Relaxed crystal structures

Pb4O(BO3)(PO4) (P21/c), relaxed in r2SCAN+rVV10:
{"group": "P2_1/c", "cell": {"a": 10.144, "b": 6.951, "c": 12.893, "beta": 113.13}, "sites": [["Pb", "4e", 0.0459, 0.2012, 0.4247], ["Pb", "4e", 0.2573, 0.0153, 0.7938], ["Pb", "4e", 0.2749, 0.5114, 0.7733], ["Pb", "4e", 0.3695, 0.7299, 0.0704], ["B", "4e", 0.0398, 0.738, 0.3577], ["P", "4e", 0.3966, 0.2485, 0.1017], ["O", "4e", 0.0266, 0.1267, 0.5997], ["O", "4e", 0.0342, 0.0931, 0.2137], ["O", "4e", 0.186, 0.7492, 0.8859], ["O", "4e", 0.2111, 0.7176, 0.1645], ["O", "4e", 0.2918, 0.0799, 0.0907], ["O", "4e", 0.3232, 0.1098, 0.503], ["O", "4e", 0.4326, 0.1404, 0.7134], ["O", "4e", 0.4631, 0.6725, 0.4031]]}

Pb2SnO4 (Pbam), relaxed in r2SCAN+rVV10:
{"group": "Pbam", "cell": {"a": 8.96, "b": 8.496, "c": 6.32}, "sites": [["Sn", "4f", 0, 0.5, 0.2494], ["Pb", "4g", 0.1496, 0.1523, 0], ["Pb", "4h", 0.8343, 0.1325, 0.5], ["O", "8i", 0.165, 0.333, 0.2499], ["O", "4g", 0.0933, 0.6294, 0], ["O", "4h", 0.3796, 0.0997, 0.5]]}

BaPb6Ti7O21 (P4mm), relaxed in r2SCAN+rVV10:
{"group": "P4mm", "cell": {"a": 3.897, "c": 28.938}, "sites": [["Ba", "1a", 0, 0, 0.005], ["Pb", "1a", 0, 0, 0.1481], ["Pb", "1a", 0, 0, 0.2897], ["Pb", "1a", 0, 0, 0.431], ["Pb", "1a", 0, 0, 0.5723], ["Pb", "1a", 0, 0, 0.7137], ["Pb", "1a", 0, 0, 0.8555], ["Ti", "1b", 0.5, 0.5, 0.0818], ["Ti", "1b", 0.5, 0.5, 0.2235], ["Ti", "1b", 0.5, 0.5, 0.3649], ["Ti", "1b", 0.5, 0.5, 0.5062], ["Ti", "1b", 0.5, 0.5, 0.6475], ["Ti", "1b", 0.5, 0.5, 0.7887], ["Ti", "1b", 0.5, 0.5, 0.9293], ["O", "1b", 0.5, 0.5, 0.0206], ["O", "1b", 0.5, 0.5, 0.1616], ["O", "1b", 0.5, 0.5, 0.3029], ["O", "1b", 0.5, 0.5, 0.4442], ["O", "1b", 0.5, 0.5, 0.5856], ["O", "1b", 0.5, 0.5, 0.7268], ["O", "1b", 0.5, 0.5, 0.868], ["O", "2c", 0.5, 0, 0.091], ["O", "2c", 0.5, 0, 0.2333], ["O", "2c", 0.5, 0, 0.3747], ["O", "2c", 0.5, 0, 0.516], ["O", "2c", 0.5, 0, 0.6573], ["O", "2c", 0.5, 0, 0.7987], ["O", "2c", 0.5, 0, 0.9411]]}

CaPb6Ti7O21 (P4mm), relaxed in r2SCAN+rVV10:
{"group": "P4mm", "cell": {"a": 3.872, "c": 29.056}, "sites": [["Ca", "1a", 0, 0, 0], ["Pb", "1a", 0, 0, 0.1452], ["Pb", "1a", 0, 0, 0.2891], ["Pb", "1a", 0, 0, 0.4327], ["Pb", "1a", 0, 0, 0.5762], ["Pb", "1a", 0, 0, 0.7198], ["Pb", "1a", 0, 0, 0.8632], ["Ti", "1b", 0.5, 0.5, 0.0787], ["Ti", "1b", 0.5, 0.5, 0.2222], ["Ti", "1b", 0.5, 0.5, 0.3657], ["Ti", "1b", 0.5, 0.5, 0.5093], ["Ti", "1b", 0.5, 0.5, 0.6528], ["Ti", "1b", 0.5, 0.5, 0.7964], ["Ti", "1b", 0.5, 0.5, 0.9402], ["O", "1b", 0.5, 0.5, 0.0185], ["O", "1b", 0.5, 0.5, 0.161], ["O", "1b", 0.5, 0.5, 0.3045], ["O", "1b", 0.5, 0.5, 0.4481], ["O", "1b", 0.5, 0.5, 0.5916], ["O", "1b", 0.5, 0.5, 0.7352], ["O", "1b", 0.5, 0.5, 0.8788], ["O", "2c", 0.5, 0, 0.0893], ["O", "2c", 0.5, 0, 0.2335], ["O", "2c", 0.5, 0, 0.3771], ["O", "2c", 0.5, 0, 0.5207], ["O", "2c", 0.5, 0, 0.6642], ["O", "2c", 0.5, 0, 0.8077], ["O", "2c", 0.5, 0, 0.9524]]}

Pb6MgGe7O21 (R-3), relaxed in r2SCAN+rVV10:
{"group": "R-3", "cell": {"a": 4.994, "c": 138.611}, "sites": [["Mg", "6c", "1/3", "2/3", 0.0028], ["Pb", "6c", "1/3", "2/3", 0.0327], ["Pb", "6c", 0, 0, 0.0502], ["Pb", "6c", 0, 0, 0.0827], ["Pb", "6c", "2/3", "1/3", 0.1003], ["Pb", "6c", "2/3", "1/3", 0.1328], ["Pb", "6c", "1/3", "2/3", 0.1504], ["Ge", "6c", 0, 0, 0.0158], ["Ge", "6c", "2/3", "1/3", 0.0172], ["Ge", "6c", "2/3", "1/3", 0.0665], ["Ge", "6c", "1/3", "2/3", 0.0665], ["Ge", "6c", "1/3", "2/3", 0.1166], ["Ge", "6c", 0, 0, 0.1166], ["Ge", "6c", 0, 0, 0.1667], ["O", "18f", 0.3468, 0.3054, 0.0088], ["O", "18f", 0.3266, 0.0398, 0.0241], ["O", "18f", 0, 0.6242, 0.0589], ["O", "18f", 0, 0.3756, 0.074], ["O", "18f", 0.6666, 0.9577, 0.109], ["O", "18f", 0.6667, 0.709, 0.1241], ["O", "18f", 0.3333, 0.291, 0.1591]]}

Pb6Mg2Ge11O30 (R-3), relaxed in r2SCAN+rVV10:
{"group": "R-3", "cell": {"a": 4.976, "c": 94.029}, "sites": [["Mg", "6c", "1/3", "2/3", 0.0041], ["Pb", "6c", "1/3", "2/3", 0.0483], ["Pb", "6c", 0, 0, 0.0745], ["Pb", "6c", 0, 0, 0.1225], ["Ge", "6c", 0, 0, 0.0233], ["Ge", "6c", "2/3", "1/3", 0.0254], ["Ge", "6c", "2/3", "1/3", 0.0985], ["Ge", "6c", "1/3", "2/3", 0.0985], ["Ge", "6c", 0, 0, 0.1666], ["Ge", "3b", 0, 0, 0.5], ["O", "18f", 0.3467, 0.3055, 0.013], ["O", "18f", 0.3265, 0.0392, 0.0355], ["O", "18f", 0, 0.6246, 0.0873], ["O", "18f", 0, 0.3747, 0.1097], ["O", "18f", 0.3343, 0.3339, 0.1565]]}

Pb6Al2Ge6O21 (P321), relaxed in r2SCAN+rVV10:
{"group": "P321", "cell": {"a": 4.974, "c": 23.028}, "sites": [["Al", "2c", 0, 0, 0.0565], ["Ge", "2d", "2/3", "1/3", 0.046], ["Ge", "2c", 0, 0, 0.3485], ["Ge", "2d", "1/3", "2/3", 0.3485], ["Pb", "2d", "1/3", "2/3", 0.1435], ["Pb", "2d", "2/3", "1/3", 0.2503], ["Pb", "2d", "2/3", "1/3", 0.4467], ["O", "3e", 0.3138, 0, 0], ["O", "6g", 0.3429, 0.2959, 0.0915], ["O", "6g", 0.6667, 0.9581, 0.3028], ["O", "6g", 0.6667, 0.7085, 0.3942]]}

Pb6Mg2Ge11O30 (P3), relaxed in r2SCAN+rVV10:
{"group": "P3", "cell": {"a": 4.95, "c": 29.572}, "sites": [["Mg", "1b", "1/3", "2/3", 0.013], ["Mg", "1c", "2/3", "1/3", 0.9875], ["Pb", "1b", "1/3", "2/3", 0.1547], ["Pb", "1c", "2/3", "1/3", 0.8459], ["Pb", "1a", 0, 0, 0.2387], ["Pb", "1a", 0, 0, 0.3924], ["Pb", "1b", "1/3", "2/3", 0.4761], ["Pb", "1b", "1/3", "2/3", 0.762], ["Ge", "1a", 0, 0, 0.0746], ["Ge", "1a", 0, 0, 0.9259], ["Ge", "1c", "2/3", "1/3", 0.0812], ["Ge", "1b", "1/3", "2/3", 0.9194], ["Ge", "1b", "1/3", "2/3", 0.3156], ["Ge", "1c", "2/3", "1/3", 0.3156], ["Ge", "1a", 0, 0, 0.5507], ["Ge", "1c", "2/3", "1/3", 0.5507], ["Ge", "1b", "1/3", "2/3", 0.6191], ["Ge", "1a", 0, 0, 0.6875], ["Ge", "1c", "2/3", "1/3", 0.6875], ["O", "3d", 0.3465, 0.3058, 0.0418], ["O", "3d", 0.6535, 0.6942, 0.9587], ["O", "3d", 0.3265, 0.0384, 0.1135], ["O", "3d", 0.6736, 0.9615, 0.887], ["O", "3d", -0.0001, 0.6254, 0.2799], ["O", "3d", 0, 0.3748, 0.3512], ["O", "3d", 0.3334, 0.2771, 0.5147], ["O", "3d", 0.3333, -0.0068, 0.5833], ["O", "3d", 0.3333, 0.3402, 0.6549], ["O", "3d", 0.3333, 0.0562, 0.7235]]}

Ca2Pb6Sn11O30 (R-3), relaxed in r2SCAN+rVV10:
{"group": "R-3", "cell": {"a": 5.467, "c": 89.7}, "sites": [["Ca", "6c", "1/3", "2/3", 0.0055], ["Pb", "6c", "1/3", "2/3", 0.0534], ["Pb", "6c", 0, 0, 0.074], ["Pb", "6c", 0, 0, 0.1233], ["Sn", "6c", 0, 0, 0.027], ["Sn", "6c", "2/3", "1/3", 0.0296], ["Sn", "6c", "2/3", "1/3", 0.0987], ["Sn", "6c", "1/3", "2/3", 0.0989], ["Sn", "6c", 0, 0, 0.1667], ["Sn", "3b", 0, 0, 0.5], ["O", "18f", 0.348, 0.2905, 0.0153], ["O", "18f", 0.3234, 0.0217, 0.0408], ["O", "18f", 0.001, 0.6348, 0.0863], ["O", "18f", -0.0007, 0.3608, 0.1111], ["O", "18f", 0.3341, 0.3338, 0.1554]]}
